Relaxed structures from a DFT study of the intrinsic stacking fault on (111) in a random zinc-blende GaAs0.75Sb0.25 alloy

They can include metastable forms and reference structures, such as a clean host or a free molecule. Learned potentials proposed many of the starting structures, and made any amorphous part.

The alloy (54 As, 72 Ga and 18 Sb atoms), relaxed in r2SCAN:
144
Lattice="12.2726 -7.0856 0 0 14.1711 0 2.0454 1.1809 20.0754" pbc="T T T"
Ga 4.107 4.701 0.236
Ga 6.107 1.21 0.277
Ga 6.162 8.308 0.273
Ga 12.267 -2.509 0.444
Ga 8.182 -2.342 0.413
Ga 10.13 1.219 0.435
Ga 8.168 4.74 0.361
Ga 4.198 -2.271 0.472
Ga 2.16 1.207 0.464
Ga 12.16 4.641 0.515
Ga 2.177 8.215 0.497
Ga 10.107 8.304 0.48
Sb 4.047 4.698 2.845
As 8.287 4.729 2.829
As 8.211 -2.369 2.915
As 12.224 -2.388 2.912
As 1.997 1.147 2.934
Sb 6.122 1.145 2.885
As 10.263 1.176 2.898
As 2.014 8.317 2.949
Sb 6.168 8.335 2.881
As 4.077 11.822 2.948
As 12.261 4.71 2.975
As 10.237 8.282 2.954
Ga 8.29 2.407 3.634
Ga 6.259 5.845 3.63
Ga 10.207 -1.172 3.739
Ga 1.919 5.977 3.674
Ga 12.268 -4.729 3.765
Ga 6.153 -1.317 3.804
Ga 3.963 2.273 3.829
Ga 12.252 2.371 3.77
Ga 10.259 5.936 3.751
Ga 3.999 9.501 3.813
Ga 8.298 9.516 3.835
Ga 2.037 12.987 3.758
Sb 8.218 2.331 6.234
Sb 6.179 5.94 6.232
As 10.305 5.96 6.241
As 12.253 -4.763 6.267
As 6.124 -1.254 6.282
As 10.198 -1.216 6.254
As 4.018 2.249 6.28
As 12.288 2.381 6.275
Sb 1.988 5.903 6.284
As 4.085 9.534 6.299
As 8.209 9.496 6.32
As 2.054 12.995 6.262
Ga 6.048 1.085 7.035
Ga 4.112 4.567 7.047
Ga 12.132 -2.456 7.134
Ga 8.175 -2.345 7.143
Ga 1.99 1.147 7.142
Ga 10.336 1.094 7.14
Ga 12.302 4.746 7.067
Ga 8.339 4.785 7.074
Ga 10.232 8.283 7.117
Ga 2.071 8.396 7.14
Ga 6.127 8.408 7.146
Ga 4.074 11.841 7.136
As 8.183 -2.395 9.634
As 12.174 -2.395 9.612
As 1.992 1.148 9.644
As 10.287 1.128 9.623
Sb 4.059 4.732 9.647
As 12.338 4.753 9.554
As 2.038 8.343 9.606
As 10.25 8.318 9.611
As 6.125 8.353 9.644
As 4.076 11.799 9.635
Sb 6.124 1.119 9.667
Sb 8.262 4.754 9.667
Ga 12.271 2.411 10.343
Ga 1.873 5.983 10.307
Ga 10.403 6.001 10.403
Ga 12.273 -4.725 10.474
Ga 6.138 -1.339 10.52
Ga 10.187 -1.202 10.458
Ga 6.157 6.045 10.534
Ga 8.192 9.443 10.455
Ga 4.074 9.483 10.475
Ga 2.063 12.982 10.466
Ga 3.968 2.294 10.585
Ga 8.305 2.29 10.553
As 10.129 -1.223 12.92
Sb 2.031 5.877 12.906
As 8.163 9.468 12.935
As 12.288 -4.75 12.956
As 6.141 -1.212 12.989
As 4.079 2.318 13.035
As 8.142 2.317 13.024
Sb 12.257 2.375 12.953
As 6.159 5.935 12.988
Sb 10.237 5.935 13.008
As 4.148 9.516 12.953
As 2.101 13.021 12.955
Ga 10.225 -3.573 13.689
Ga 4.166 7.168 13.7
Ga 12.127 -0.098 13.756
Ga 4.132 -0.022 13.785
Ga 8.141 -0.027 13.821
Ga 2.039 3.437 13.841
Ga 6.108 3.548 13.794
Ga 6.179 10.649 13.808
Ga 2.139 10.697 13.81
Ga 10.109 3.489 13.919
Ga 12.384 7.113 13.858
Ga 8.107 7.182 13.856
As 4.1 -0.006 16.249
Sb 10.209 -3.56 16.31
As 8.121 0.045 16.308
Sb 12.223 0 16.347
As 2.06 3.455 16.314
As 6.143 3.518 16.291
As 12.31 7.049 16.319
Sb 4.149 7.078 16.298
As 8.19 7.09 16.332
As 2.059 10.72 16.27
As 6.15 10.662 16.289
As 10.192 3.556 16.373
Ga 4.109 11.834 17.039
Ga 2.063 1.119 17.079
Ga 6.092 1.18 17.108
Ga 8.156 4.74 17.113
Ga 12.275 4.718 17.137
Ga 2.067 8.418 17.074
Ga 8.09 -2.252 17.171
Ga 10.097 1.233 17.219
Ga 4.086 4.58 17.153
Ga 10.26 8.143 17.158
Ga 6.246 8.355 17.188
Ga 12.378 -2.451 17.259
As 8.198 -2.305 19.636
As 6.159 1.201 19.6
As 4.104 4.675 19.626
As 8.197 4.736 19.573
As 12.216 4.712 19.636
As 6.202 8.266 19.638
As 10.217 8.254 19.627
As 12.244 -2.389 19.716
Sb 2.034 1.188 19.693
As 10.181 1.191 19.677
Sb 2.053 8.247 19.678
Sb 4.129 11.826 19.659

The alloy (54 As, 72 Ga and 18 Sb atoms), relaxed in r2SCAN:
144
Lattice="12.2726 -7.0856 0 0 14.1711 0 -2.0454 1.1809 20.075" pbc="T T T"
Ga 4.111 4.702 0.233
Ga 6.112 1.211 0.278
Ga 6.158 8.303 0.285
Ga 8.175 -2.341 0.415
Ga 10.121 1.228 0.447
Ga -0.01 4.581 0.44
Ga 8.164 4.738 0.368
Ga 4.198 -2.274 0.475
Ga 2.161 1.203 0.465
Ga 12.15 4.642 0.512
Ga 2.173 8.222 0.48
Ga 10.096 8.295 0.47
Sb 4.067 4.699 2.84
As 8.286 4.727 2.842
As 10.227 -5.904 2.939
As 8.203 -2.364 2.917
As 2.007 1.139 2.932
Sb 6.137 1.149 2.887
As 10.252 1.192 2.915
As -0.049 4.702 2.903
As 2.016 8.325 2.928
Sb 6.17 8.328 2.897
As 4.081 -2.353 2.953
As -0.022 11.793 2.971
Ga 1.935 5.985 3.633
Ga 10.2 -1.162 3.726
Ga -0.015 2.345 3.718
Ga 8.282 2.42 3.687
Ga 6.271 5.842 3.668
Ga 2.029 12.968 3.747
Ga 8.304 -4.653 3.829
Ga 6.147 -1.304 3.818
Ga 3.98 2.273 3.818
Ga 10.252 5.927 3.77
Ga -0.012 9.457 3.768
Ga 3.995 9.495 3.819
As 10.19 -1.206 6.23
As -0.04 2.301 6.202
Sb 2.001 5.922 6.235
As 2.034 12.967 6.244
As 8.219 -4.676 6.311
As 6.108 -1.236 6.302
As 4.032 2.25 6.267
Sb 8.207 2.35 6.303
Sb 6.186 5.93 6.277
As 10.297 5.947 6.272
As 0.033 9.47 6.275
As 4.07 9.522 6.308
Ga 1.98 1.138 7.024
Ga -0.119 4.618 6.995
Ga 4.082 4.566 7.043
Ga 10.232 -5.9 7.129
Ga 4.057 -2.339 7.131
Ga 8.164 -2.343 7.121
Ga 6.032 1.092 7.133
Ga 10.362 1.106 7.122
Ga 6.132 8.424 7.133
Ga 0.016 11.817 7.11
Ga 8.346 4.806 7.199
Ga 2.061 8.38 7.18
As 8.112 -2.361 9.603
As 6.148 1.141 9.618
As 10.248 1.215 9.593
Sb -0.055 4.728 9.611
Sb 4.149 4.724 9.645
As 8.281 4.764 9.643
As 10.191 8.24 9.635
As 6.162 8.356 9.621
As -0.005 11.786 9.621
As 4.084 11.777 9.625
Sb 2.031 1.125 9.66
As 2.043 8.344 9.665
Ga 8.188 2.381 10.309
Ga 6.093 -1.196 10.438
Ga 10.071 -1.108 10.359
Ga 6.291 6.011 10.367
Ga 8.201 -4.701 10.461
Ga 10.282 5.91 10.493
Ga 2.052 6.026 10.52
Ga -0.011 9.472 10.476
Ga 4.1 9.454 10.47
Ga 2.044 12.834 10.511
Ga -0.12 2.304 10.58
Ga 4.193 2.29 10.595
As 6.04 -1.226 12.907
Sb 10.217 -1.211 12.944
Sb 8.169 2.36 12.93
As 8.204 9.429 12.947
As 4.071 9.472 12.944
As -0.008 2.323 13.033
As 2.061 5.929 12.98
Sb 6.133 5.937 12.982
As 10.298 5.943 12.971
As 0.057 9.516 12.954
As 2.05 12.963 12.984
As 4.046 2.314 13.051
Ga 0.081 7.171 13.711
Ga 6.139 10.6 13.687
Ga 8.032 -0.102 13.761
Ga 0.052 -0.012 13.795
Ga 4.054 -0.035 13.824
Ga 2.013 3.551 13.806
Ga 10.318 3.609 13.802
Ga 8.287 7.114 13.838
Ga 4.01 7.179 13.849
Ga 2.086 10.654 13.809
Ga 10.226 -3.654 13.854
Ga 6.028 3.49 13.903
As 10.247 -3.632 16.324
As 0.018 0 16.254
As 4.037 0.041 16.312
Sb 8.135 -0.002 16.349
As 2.055 3.519 16.299
As 10.242 3.636 16.264
As 8.219 7.049 16.304
Sb 0.063 7.081 16.308
As 4.099 7.088 16.325
Sb 6.123 10.611 16.309
As 2.062 10.665 16.289
As 6.11 3.556 16.36
Ga 0.019 11.838 17.034
Ga 2.01 1.18 17.115
Ga 10.247 1.336 17.075
Ga 4.073 4.739 17.108
Ga 8.185 4.72 17.13
Ga 10.245 8.201 17.077
Ga 4.003 -2.256 17.175
Ga 6.011 1.235 17.218
Ga -0.001 4.581 17.162
Ga 6.168 8.139 17.151
Ga 2.16 8.358 17.188
Ga 8.289 -2.452 17.263
As 4.103 -2.312 19.64
As 2.072 1.2 19.606
As 0.011 4.675 19.632
As 4.107 4.735 19.568
As 8.117 4.714 19.631
As 6.115 8.249 19.622
As 2.108 8.267 19.637
As 8.147 -2.391 19.72
As 6.089 1.192 19.676
Sb 10.222 1.167 19.679
Sb 10.211 8.273 19.691
Sb 0.032 11.834 19.654

The alloy (54 As, 72 Ga and 18 Sb atoms), relaxed in r2SCAN:
144
Lattice="12.2726 -7.0856 0 0 14.1711 0 0 -2.3619 20.0753" pbc="T T T"
Ga 4.11 4.708 0.228
Ga 6.109 1.214 0.282
Ga 6.162 8.293 0.284
Ga 12.268 -2.505 0.447
Ga 8.184 -2.348 0.406
Ga 10.123 1.221 0.447
Ga 8.161 4.741 0.365
Ga 10.104 -5.879 0.483
Ga 4.197 -2.281 0.465
Ga 2.16 1.207 0.471
Ga 12.149 4.635 0.504
Ga 2.172 8.208 0.486
Sb 4.06 4.714 2.834
As 8.278 4.736 2.839
As 4.077 -2.36 2.935
As 8.22 -2.369 2.902
As 12.23 -2.379 2.915
As 2.001 1.156 2.94
Sb 6.133 1.163 2.89
As 10.26 1.186 2.914
As 2.012 8.308 2.937
Sb 6.171 8.313 2.898
As 10.229 -5.9 2.958
As 12.243 4.707 2.959
Ga 2.021 -1.196 3.715
Ga 10.21 -1.166 3.741
Ga 8.297 2.429 3.671
Ga 6.259 5.828 3.693
Ga 1.938 5.973 3.68
Ga 8.293 -4.652 3.83
Ga 12.252 -4.723 3.753
Ga 6.16 -1.311 3.762
Ga 3.973 2.302 3.821
Ga 12.265 2.374 3.765
Ga 10.246 5.924 3.772
Ga 3.995 9.482 3.798
As 12.226 -4.757 6.245
As 2.023 -1.201 6.201
As 6.128 -1.247 6.226
As 8.197 -4.672 6.312
As 10.202 -1.207 6.254
As 4.028 2.299 6.271
Sb 8.224 2.366 6.28
Sb 2.012 5.91 6.298
Sb 6.17 5.914 6.311
As 10.285 5.937 6.275
As 0.039 9.476 6.271
As 4.071 9.513 6.279
Ga 4.066 -2.328 7.013
Ga 1.995 1.134 6.99
Ga 6.037 1.081 6.993
Ga 10.206 -5.906 7.105
Ga 12.155 -2.438 7.114
Ga 8.164 -2.336 7.121
Ga 10.368 1.116 7.119
Ga 6.115 8.406 7.138
Ga 0.017 11.821 7.106
Ga 4.088 4.583 7.209
Ga 8.335 4.805 7.233
Ga 2.067 8.389 7.178
As 10.151 -5.922 9.593
As 8.204 -2.381 9.61
As 12.231 -2.333 9.587
Sb 2 1.198 9.61
Sb 6.179 1.189 9.611
As 10.33 1.187 9.589
As 12.241 4.696 9.621
As 6.133 8.25 9.629
Sb 4.088 -2.4 9.652
As 4.084 4.751 9.682
As 8.245 4.787 9.687
As 2.047 8.264 9.661
Ga 12.103 -4.659 10.346
Ga 8.146 -4.728 10.429
Ga 10.217 -1.156 10.35
Ga 8.347 2.427 10.357
Ga 2.015 5.914 10.437
Ga 6.148 5.903 10.448
Ga 10.27 5.925 10.489
Ga 4.101 9.312 10.526
Ga 0.037 9.45 10.483
Ga 1.929 -1.235 10.567
Ga 6.245 -1.237 10.584
Ga 4.102 2.461 10.567
As 8.09 -4.761 12.901
Sb 12.263 -4.758 12.934
As 6.116 5.929 12.929
As 2.096 5.969 12.928
As 2.038 -1.219 13.024
As 6.096 -1.225 13.045
Sb 10.21 -1.179 12.958
As 4.109 2.375 13.011
Sb 8.181 2.376 12.975
As 10.259 5.889 12.965
As 4.099 9.428 12.993
As 0.06 9.486 12.965
Ga 2.122 3.63 13.706
Ga 8.183 7.062 13.678
Ga 6.104 -3.571 13.826
Ga 10.082 -3.648 13.765
Ga 4.06 -0.003 13.815
Ga 6.065 3.636 13.843
Ga 10.327 3.568 13.84
Ga 4.127 7.109 13.793
Ga 0.093 7.153 13.801
Ga 2.09 10.618 13.789
Ga 0.007 -0.108 13.861
Ga 8.067 -0.055 13.924
As 6.081 -3.497 16.315
As 0.023 -0.086 16.328
As 4.099 -0.024 16.305
Sb 2.105 3.543 16.303
As 10.261 3.508 16.306
As 6.149 3.551 16.32
As 4.104 7.125 16.276
Sb 8.169 7.073 16.303
As 0.013 7.182 16.262
As 2.059 10.629 16.252
Sb 10.178 -3.543 16.354
As 8.149 0.016 16.375
Ga 2.063 8.294 17.033
Ga 4.051 -2.362 17.119
Ga 6.114 1.202 17.111
Ga 10.228 1.178 17.133
Ga 0.018 4.881 17.073
Ga 0.016 11.745 17.079
Ga 8.054 -2.307 17.226
Ga 2.046 1.043 17.163
Ga 8.215 4.602 17.15
Ga 4.205 4.819 17.177
Ga 6.047 8.371 17.17
Ga 10.337 -5.995 17.264
As 6.152 -5.863 19.637
As 4.115 -2.346 19.61
As 2.059 1.134 19.634
As 6.151 1.194 19.57
As 10.159 1.166 19.633
As 4.155 4.724 19.627
As 8.17 4.707 19.621
As 10.202 -5.941 19.721
As 8.133 -2.355 19.682
Sb 12.269 -2.381 19.676
Sb 12.26 4.726 19.694
Sb 2.078 8.278 19.654

The alloy (54 As, 72 Ga and 18 Sb atoms), relaxed in r2SCAN:
144
Lattice="12.2726 -7.0856 0 0 14.1711 0 -2.0454 1.1809 20.0753" pbc="T T T"
Ga 4.112 4.709 0.23
Ga 6.117 1.207 0.277
Ga 6.161 8.306 0.284
Ga 8.189 -2.343 0.413
Ga 10.127 1.218 0.44
Ga 8.162 4.737 0.378
Ga 4.198 -2.272 0.48
Ga 2.157 1.198 0.455
Ga -0.005 4.577 0.455
Ga 12.149 4.638 0.512
Ga 2.175 8.221 0.502
Ga 10.102 8.292 0.484
Sb 4.054 4.715 2.837
As 8.225 -2.368 2.915
As 1.993 1.137 2.922
Sb 6.134 1.144 2.888
As 10.256 1.179 2.908
As -0.043 4.696 2.921
As 8.271 4.731 2.854
Sb 6.163 8.339 2.894
As 10.231 -5.903 2.956
As 4.075 -2.345 2.957
As 2.011 8.329 2.953
As -0.033 11.794 2.969
Ga 10.22 -1.168 3.747
Ga -0.008 2.344 3.744
Ga 8.29 2.41 3.666
Ga 6.252 5.857 3.667
Ga 1.928 5.988 3.662
Ga 2.012 12.973 3.742
Ga 8.302 -4.657 3.825
Ga 6.166 -1.321 3.792
Ga 3.964 2.282 3.776
Ga 10.246 5.927 3.772
Ga -0.029 9.463 3.769
Ga 3.996 9.506 3.818
As 10.225 -1.215 6.248
As -0.029 2.305 6.224
As 4.008 2.264 6.203
As 2.018 12.971 6.227
As 8.219 -4.685 6.293
As 6.133 -1.257 6.251
Sb 8.217 2.342 6.261
Sb 1.99 5.915 6.259
Sb 6.167 5.948 6.265
As 10.286 5.939 6.261
As 0.007 9.481 6.261
As 4.077 9.545 6.292
Ga 4.079 -0.067 6.971
Ga 2.006 3.406 7.031
Ga 5.979 3.455 7.015
Ga 10.263 -3.558 7.085
Ga 8.17 -0.151 7.082
Ga 0.024 -0.005 7.101
Ga 10.333 3.634 7.143
Ga -0.123 7.169 7.144
Ga 4.063 7.248 7.139
Ga 8.329 7.155 7.141
Ga 6.153 10.614 7.134
Ga 2.03 10.654 7.114
As 10.223 -3.576 9.57
Sb 4.088 -0.053 9.607
As 8.234 -0.078 9.555
Sb 6.143 3.552 9.607
As 10.297 3.575 9.619
As 8.243 7.135 9.617
As -0.02 7.157 9.621
As 4.081 7.202 9.61
As 2.024 10.622 9.612
As 6.17 10.585 9.633
As -0.048 14.14 9.619
Sb 2 3.552 9.653
Ga 10.269 -1.227 10.314
Ga 8.319 2.284 10.322
Ga 6.147 6.065 10.355
Ga 8.216 -4.721 10.453
Ga 6.245 -1.262 10.46
Ga -0.12 2.288 10.513
Ga 10.215 5.901 10.48
Ga 2.049 6.055 10.46
Ga 0.012 9.483 10.47
Ga 4.08 9.509 10.461
Ga 1.932 12.925 10.496
Ga 4.088 2.348 10.649
As 6.069 -1.232 12.93
Sb 10.256 -1.236 12.921
Sb 8.192 2.34 12.947
As 4.065 9.491 12.949
As -0.014 2.319 12.999
As 2.07 5.934 12.951
Sb 6.105 5.946 12.98
As 10.279 5.935 12.973
As 8.205 9.426 12.953
As 0.066 9.519 12.961
As 2.027 12.988 12.981
As 4.018 2.328 13.097
Ga 0.097 7.17 13.709
Ga 6.143 10.597 13.705
Ga 8.07 -0.124 13.768
Ga 0.03 -0.003 13.799
Ga 4.053 -0.036 13.817
Ga 1.987 3.564 13.82
Ga 10.323 3.606 13.821
Ga 8.273 7.11 13.836
Ga 2.082 10.674 13.81
Ga 10.232 -3.666 13.857
Ga 6.031 3.49 13.892
Ga 3.995 7.194 13.859
As 10.248 -3.636 16.326
As 0.006 0.005 16.258
As 4.035 0.04 16.307
As 2.041 3.527 16.309
As 10.243 3.638 16.279
As 8.205 7.045 16.303
Sb 0.067 7.081 16.306
As 4.089 7.095 16.334
Sb 6.121 10.609 16.325
As 2.059 10.678 16.291
Sb 8.152 -0.01 16.356
As 6.109 3.557 16.353
Ga 0.018 11.844 17.044
Ga 2.006 1.183 17.111
Ga 10.258 1.336 17.083
Ga 4.069 4.741 17.107
Ga 8.18 4.719 17.137
Ga 10.232 8.198 17.078
Ga 4.002 -2.251 17.182
Ga 6.016 1.231 17.204
Ga -0.008 4.585 17.174
Ga 6.163 8.137 17.161
Ga 2.154 8.369 17.192
Ga 8.293 -2.459 17.27
As 4.109 -2.308 19.647
As 2.075 1.198 19.603
As 0.013 4.675 19.641
As 4.109 4.733 19.571
As 8.115 4.709 19.637
As 6.12 8.247 19.632
As 2.108 8.274 19.639
As 8.159 -2.398 19.726
As 6.096 1.187 19.666
Sb 10.235 1.16 19.687
Sb 10.208 8.265 19.689
Sb 0.035 11.83 19.664

The alloy (54 As, 72 Ga and 18 Sb atoms), relaxed in r2SCAN:
144
Lattice="12.2726 -7.0856 0 0 14.1711 0 0 -2.3619 20.0754" pbc="T T T"
Ga 4.109 4.714 0.229
Ga 6.115 1.211 0.279
Ga 6.156 8.309 0.275
Ga 8.188 -2.345 0.418
Ga 10.125 1.224 0.446
Ga 8.158 4.742 0.376
Ga 10.102 -5.876 0.485
Ga 12.271 -2.506 0.454
Ga 4.199 -2.276 0.481
Ga 2.156 1.203 0.46
Ga 12.146 4.64 0.516
Ga 2.177 8.226 0.489
Sb 4.054 4.71 2.838
As 8.227 -2.377 2.918
As 12.235 -2.39 2.922
As 1.997 1.136 2.928
Sb 6.137 1.141 2.887
As 10.258 1.18 2.911
As 8.268 4.725 2.851
As 2.014 8.33 2.943
Sb 6.162 8.334 2.887
As 10.234 -5.907 2.957
As 4.08 -2.355 2.956
As 12.24 4.707 2.972
Ga 2.021 -1.204 3.736
Ga 10.221 -1.167 3.739
Ga 8.29 2.408 3.671
Ga 6.251 5.856 3.665
Ga 1.932 5.994 3.661
Ga 8.299 -4.669 3.827
Ga 12.265 -4.742 3.751
Ga 6.169 -1.324 3.785
Ga 3.971 2.278 3.784
Ga 12.249 2.377 3.768
Ga 10.238 5.922 3.77
Ga 3.996 9.498 3.823
As 12.242 -4.777 6.229
As 6.134 -1.253 6.243
As 2.029 -1.209 6.217
As 10.22 -1.206 6.236
As 4.02 2.264 6.212
As 8.209 -4.695 6.296
Sb 8.213 2.343 6.267
Sb 1.996 5.929 6.258
As 10.27 5.933 6.257
Sb 6.163 5.952 6.264
As 0.01 9.481 6.262
As 4.075 9.537 6.301
Ga 4.083 -0.072 6.979
Ga 2.017 3.419 7.012
Ga 5.986 3.469 7.031
Ga 6.146 -3.548 7.125
Ga 10.244 -3.544 7.068
Ga 8.166 -0.151 7.084
Ga 0.023 -0.026 7.058
Ga 12.146 0.081 7.139
Ga 10.334 3.627 7.144
Ga 2.032 10.65 7.125
Ga 8.318 7.145 7.167
Ga 4.074 7.245 7.17
As 10.192 -3.551 9.543
As 12.224 -7.159 9.554
As 6.157 -3.565 9.62
Sb 4.098 -0.073 9.62
As 8.226 -0.082 9.563
As 12.245 0.07 9.617
Sb 2.016 3.568 9.625
Sb 6.16 3.563 9.627
As 10.296 3.557 9.62
As 4.095 7.2 9.649
As 2.025 10.613 9.629
As 8.23 7.122 9.655
Ga 12.139 -4.825 10.328
Ga 10.264 -1.207 10.339
Ga 8.321 2.267 10.342
Ga 8.183 -4.709 10.424
Ga 6.26 -1.262 10.515
Ga 1.927 -1.249 10.498
Ga 10.224 5.881 10.471
Ga 2.038 6.073 10.466
Ga 6.14 6.051 10.473
Ga 0.01 9.468 10.481
Ga 4.097 9.518 10.477
Ga 4.1 2.338 10.618
As 8.092 -4.753 12.909
Sb 12.265 -4.789 12.93
As 2.034 -1.212 12.989
As 6.096 -1.215 13.01
Sb 10.223 -1.19 12.96
Sb 8.178 2.352 12.971
As 10.244 5.876 12.964
As 2.108 6.002 12.958
As 6.113 5.958 12.956
As 0.062 9.486 12.974
As 4.099 9.481 12.969
As 4.105 2.355 13.057
Ga 2.114 3.635 13.698
Ga 8.187 7.072 13.698
Ga 10.092 -3.658 13.769
Ga 6.109 -3.548 13.822
Ga 4.057 -0.02 13.829
Ga 6.068 3.639 13.839
Ga 10.321 3.558 13.839
Ga 0.092 7.159 13.823
Ga 4.132 7.156 13.8
Ga 2.087 10.637 13.788
Ga 0.002 -0.129 13.865
Ga 8.068 -0.072 13.925
As 6.083 -3.491 16.311
As 0.023 -0.098 16.331
As 4.099 -0.037 16.315
Sb 2.101 3.544 16.298
As 10.252 3.501 16.305
As 6.15 3.551 16.32
As 4.106 7.145 16.282
Sb 8.171 7.075 16.32
As 0.011 7.183 16.281
As 2.057 10.635 16.251
Sb 10.189 -3.549 16.358
As 8.148 0.006 16.376
Ga 2.061 8.305 17.038
Ga 4.052 -2.368 17.129
Ga 6.114 1.2 17.111
Ga 10.223 1.177 17.14
Ga 0.022 4.882 17.088
Ga 0.009 11.737 17.079
Ga 8.059 -2.315 17.225
Ga 2.045 1.041 17.16
Ga 8.212 4.602 17.16
Ga 4.204 4.827 17.167
Ga 6.05 8.384 17.175
Ga 10.343 -5.998 17.272
As 6.154 -5.845 19.64
As 4.118 -2.345 19.616
As 2.059 1.136 19.632
As 6.15 1.197 19.572
As 10.157 1.172 19.64
As 4.152 4.734 19.621
As 8.165 4.711 19.631
As 10.205 -5.936 19.727
As 8.139 -2.355 19.681
Sb 0.003 4.709 19.69
Sb 12.253 4.726 19.692
Sb 2.077 8.296 19.659

The alloy (54 As, 72 Ga and 18 Sb atoms), relaxed in r2SCAN:
144
Lattice="12.2726 -7.0856 0 0 14.1711 0 2.0454 1.1809 20.0759" pbc="T T T"
Ga 4.105 4.707 0.228
Ga 6.112 1.203 0.268
Ga 6.16 8.306 0.29
Ga 8.184 -2.347 0.411
Ga 10.126 1.216 0.449
Ga 8.161 4.737 0.383
Ga 12.269 -2.509 0.453
Ga 4.199 -2.271 0.482
Ga 2.156 1.203 0.456
Ga 12.147 4.641 0.509
Ga 2.173 8.219 0.5
Ga 10.1 8.291 0.477
Sb 4.053 4.711 2.835
As 8.224 -2.373 2.911
As 12.236 -2.385 2.922
As 2.001 1.146 2.927
Sb 6.134 1.138 2.874
As 10.261 1.178 2.915
As 8.277 4.727 2.857
Sb 6.173 8.335 2.901
As 10.234 8.266 2.948
As 12.245 4.713 2.966
As 2.015 8.331 2.951
As 4.086 11.828 2.96
Ga 12.259 -4.738 3.738
Ga 10.213 -1.174 3.74
Ga 8.283 2.402 3.658
Ga 6.251 5.846 3.661
Ga 1.936 5.993 3.672
Ga 2.021 12.978 3.734
Ga 6.176 -1.317 3.8
Ga 3.98 2.281 3.785
Ga 12.249 2.382 3.768
Ga 10.248 5.928 3.775
Ga 4.002 9.505 3.813
Ga 8.312 9.515 3.831
As 12.228 -4.776 6.216
As 10.201 -1.224 6.242
As 4.031 2.263 6.214
As 2.027 12.976 6.214
As 6.146 -1.245 6.264
Sb 8.197 2.329 6.252
As 12.276 2.395 6.257
Sb 1.997 5.919 6.27
Sb 6.161 5.936 6.258
As 10.277 5.94 6.263
As 4.083 9.545 6.285
As 8.224 9.495 6.302
Ga 4.086 -0.07 6.984
Ga 2.007 3.388 6.992
Ga 10.261 -3.546 7.124
Ga 8.178 -0.141 7.13
Ga 12.119 0.066 7.109
Ga 5.994 3.461 7.066
Ga 10.303 3.619 7.113
Ga 12.302 7.081 7.076
Ga 8.307 7.159 7.13
Ga 6.153 10.625 7.126
Ga 2.037 10.66 7.096
Ga 4.086 7.254 7.152
As 10.217 -3.554 9.628
Sb 4.099 -0.063 9.624
As 8.239 -0.055 9.626
As 12.203 0.052 9.572
Sb 1.997 3.534 9.598
As 10.253 3.553 9.579
As 8.215 7.143 9.602
As 12.231 7.053 9.581
As 4.112 7.214 9.627
As 2.032 10.629 9.588
As 6.169 10.608 9.62
Sb 6.161 3.558 9.675
Ga 12.269 2.389 10.337
Ga 2.026 6.058 10.294
Ga 10.249 -1.208 10.446
Ga 10.203 5.891 10.356
Ga 8.188 9.454 10.448
Ga 12.163 -4.812 10.502
Ga 6.264 -1.258 10.506
Ga 8.313 2.29 10.486
Ga 6.165 6.061 10.471
Ga 4.095 9.538 10.463
Ga 1.926 12.927 10.492
Ga 4.075 2.35 10.637
As 10.149 -1.231 12.923
Sb 2.067 5.881 12.904
As 8.16 9.473 12.941
As 12.265 -4.777 12.985
As 6.169 -1.185 12.987
As 8.149 2.317 12.992
Sb 12.264 2.362 12.958
As 6.164 5.94 12.957
Sb 10.192 5.909 12.983
As 4.152 9.539 12.957
As 2.077 13.014 12.981
As 4.103 2.329 13.08
Ga 10.219 -3.575 13.712
Ga 4.188 7.184 13.706
Ga 12.15 -0.111 13.756
Ga 4.134 -0.024 13.78
Ga 8.167 -0.015 13.825
Ga 2.035 3.432 13.833
Ga 6.132 3.561 13.809
Ga 2.135 10.694 13.832
Ga 6.185 10.669 13.806
Ga 10.108 3.474 13.917
Ga 12.347 7.085 13.863
Ga 8.095 7.185 13.86
As 4.102 -0.008 16.245
Sb 10.209 -3.558 16.33
Sb 12.238 -0.007 16.347
As 8.133 0.051 16.312
As 2.061 3.456 16.309
As 6.157 3.525 16.302
As 12.292 7.037 16.321
Sb 4.163 7.085 16.303
As 8.186 7.092 16.335
As 2.061 10.718 16.288
As 6.154 10.675 16.289
As 10.193 3.551 16.371
Ga 4.111 11.838 17.048
Ga 2.056 1.114 17.062
Ga 6.097 1.181 17.105
Ga 4.09 4.582 17.149
Ga 8.165 4.743 17.123
Ga 12.269 4.71 17.146
Ga 2.074 8.414 17.084
Ga 8.091 -2.246 17.18
Ga 10.11 1.23 17.219
Ga 10.252 8.14 17.167
Ga 6.251 8.369 17.193
Ga 12.384 -2.454 17.268
As 8.194 -2.308 19.645
As 6.157 1.197 19.598
As 4.101 4.674 19.624
As 8.197 4.735 19.581
As 12.202 4.705 19.644
As 10.206 8.246 19.636
As 6.198 8.273 19.642
As 12.247 -2.396 19.725
Sb 2.027 1.183 19.679
As 10.185 1.184 19.675
Sb 2.049 8.245 19.688
Sb 4.125 11.83 19.668
